Relaxed structures: P63/mmc Co(10-11) on P42/mnm ZnF2(100)

4 cells of Co(10-11) on 3 of ZnF2(100), with [1-10-1] along [01-1]; the film is strained by +2.2% and −3.8% in the plane and +0.9% along its normal. The learned potential PET-MAD placed the film on the substrate, for up to three pairs of terminations. DFT then relaxed up to 6 Å on each side of the interface, with the rest of the substrate held and the rest of the film rigid, and the same atoms of each slab alone.

The interface (Co56F48Zn24), relaxed in r2SCAN+rVV10:
128
Lattice="3.132 4.683 0 -6.264 4.683 0 0 0 44.8" pbc="T T F"
F -0.003 1.724 6.653
F -3.135 6.407 6.653
F -0.003 6.407 6.653
Zn -1.568 2.306 7.626
Zn -4.7 6.989 7.626
Zn -1.568 6.989 7.626
F -3.133 3.37 8.503
F -0.001 3.37 8.503
F -3.133 8.053 8.503
F -4.697 5.656 9.117
F -1.565 5.656 9.117
F 1.568 5.656 9.117
Zn 0.001 0.006 10.001
Zn -3.131 4.689 10.001
Zn 0.001 4.689 10.001
F -4.696 3.748 10.905
F -1.564 3.747 10.905
F 1.568 3.747 10.905
F 0 1.41 11.439
F -3.132 6.093 11.439
F 0 6.093 11.439
Zn -1.566 2.341 12.346
Zn 1.566 2.341 12.346
Zn -1.566 7.024 12.346
F -3.132 3.265 13.269
F 0 3.265 13.269
F -3.132 7.948 13.269
F -4.698 5.606 13.764
F -1.566 5.606 13.764
F 1.566 5.606 13.764
Zn 0 0 14.687
Zn -3.132 4.683 14.687
Zn 0 4.683 14.687
F -4.698 3.76 15.611
F -1.566 3.759 15.611
F 1.566 3.759 15.611
F 0 1.418 16.105
F -3.132 6.101 16.105
F 0 6.101 16.105
Zn -1.566 2.341 17.029
Zn 1.566 2.341 17.029
Zn -1.566 7.024 17.029
F -3.132 3.265 17.952
F 0 3.265 17.952
F -3.132 7.948 17.952
F -4.698 5.606 18.447
F -1.566 5.606 18.447
F 1.566 5.606 18.447
Zn 0 0 19.37
Zn -3.132 4.683 19.37
Zn 0 4.683 19.37
F -1.572 3.726 20.228
F 1.563 3.688 20.183
F -4.684 3.738 20.26
F -3.092 6.054 20.841
F -0.026 1.343 20.859
F -0.005 6.067 20.872
Zn -4.684 6.983 21.647
Zn -1.587 2.414 21.712
Zn -1.556 7.082 21.763
F 0.05 3.393 22.384
F -3.179 8.095 22.426
F -3.131 3.401 22.608
F -1.581 5.671 23.24
F 1.572 5.737 23.222
F -4.672 5.694 23.252
Zn 0.015 4.691 23.893
Zn 0.007 0.019 23.961
Zn -3.138 4.696 24.287
F -1.371 3.388 24.549
F 1.538 3.567 24.648
F -1.728 8.01 24.558
Co -0.863 3.262 26.438
Co -2.373 8.058 26.414
Co -1.72 5.642 26.523
Co -0.171 0.969 26.579
Co -4.055 5.875 26.593
Co 1.471 3.574 26.696
Co 0.611 5.936 26.752
Co -3.173 3.636 26.857
Co 0.536 2.21 28.407
Co -0.279 4.516 28.391
Co -4.976 4.55 28.384
Co -1.029 6.869 28.411
Co -3.389 7.376 28.544
Co -1.812 2.694 28.624
Co 2.042 5.024 28.659
Co -2.625 5.072 28.673
Co -3.592 3.594 30.277
Co 1.104 3.583 30.292
Co -4.365 5.945 30.279
Co 0.32 5.936 30.279
Co -0.489 1.798 30.568
Co -1.272 4.152 30.576
Co -2.054 6.501 30.579
Co -2.834 8.831 30.556
Co -2.253 2.641 32.175
Co -3.036 4.983 32.175
Co 1.662 4.983 32.175
Co -3.819 7.324 32.175
Co 0.059 3.27 32.492
Co -5.422 5.611 32.492
Co -0.724 5.611 32.492
Co -1.507 7.953 32.492
Co -0.907 1.73 34.076
Co -1.69 4.071 34.076
Co -2.473 6.413 34.076
Co -3.256 8.754 34.076
Co 1.405 2.358 34.393
Co -4.076 4.7 34.393
Co 0.622 4.7 34.393
Co -0.161 7.042 34.393
Co 0.439 0.819 35.977
Co -0.344 3.16 35.977
Co -1.127 5.502 35.977
Co -1.91 7.843 35.977
Co -2.73 3.789 36.294
Co 1.968 3.789 36.294
Co -3.513 6.13 36.294
Co 1.185 6.13 36.294
Co 1.002 2.249 37.878
Co -4.479 4.59 37.878
Co 0.219 4.59 37.878
Co -0.564 6.932 37.878
Co -0.601 0.536 38.195
Co -1.384 2.877 38.195
Co -2.167 5.219 38.195
Co -2.95 7.56 38.195

The strained slab of P63/mmc Co(10-11) alone (Co56), relaxed in r2SCAN+rVV10:
56
Lattice="3.132 4.683 0 -6.264 4.683 0 0 0 25.6" pbc="T T F"
Co -0.08 1.01 6.97
Co -0.863 3.352 6.97
Co -1.646 5.693 6.97
Co -2.429 8.035 6.97
Co -3.23 3.606 7.207
Co 1.468 3.606 7.207
Co -4.013 5.948 7.207
Co 0.685 5.948 7.207
Co 0.53 2.222 8.876
Co -4.951 4.564 8.876
Co -0.253 4.564 8.876
Co -1.036 6.905 8.876
Co -1.843 2.758 9.096
Co -2.626 5.099 9.096
Co 2.073 5.099 9.096
Co -3.409 7.441 9.096
Co -3.587 3.638 10.747
Co 1.111 3.638 10.747
Co -4.37 5.98 10.747
Co 0.328 5.98 10.747
Co -0.501 1.868 11.043
Co -1.284 4.209 11.043
Co -2.067 6.551 11.043
Co -2.85 8.892 11.043
Co -2.263 2.701 12.642
Co -3.046 5.042 12.642
Co 1.652 5.042 12.642
Co -3.829 7.384 12.642
Co 0.05 3.329 12.958
Co -5.431 5.671 12.958
Co -0.733 5.671 12.958
Co -1.516 8.012 12.958
Co -0.917 1.79 14.543
Co -1.7 4.131 14.543
Co -2.483 6.473 14.543
Co -3.266 8.814 14.543
Co 1.396 2.418 14.859
Co -4.086 4.76 14.859
Co 0.612 4.76 14.859
Co -0.17 7.101 14.859
Co 0.429 0.878 16.444
Co -0.354 3.22 16.444
Co -1.137 5.561 16.444
Co -1.92 7.903 16.444
Co -1.957 1.507 16.76
Co -2.74 3.848 16.76
Co 1.959 3.848 16.76
Co -3.523 6.19 16.76
Co 0.992 2.308 18.345
Co -4.489 4.65 18.345
Co 0.209 4.65 18.345
Co -0.574 6.991 18.345
Co -0.611 0.596 18.661
Co -1.394 2.937 18.661
Co -2.177 5.279 18.661
Co -2.96 7.62 18.661
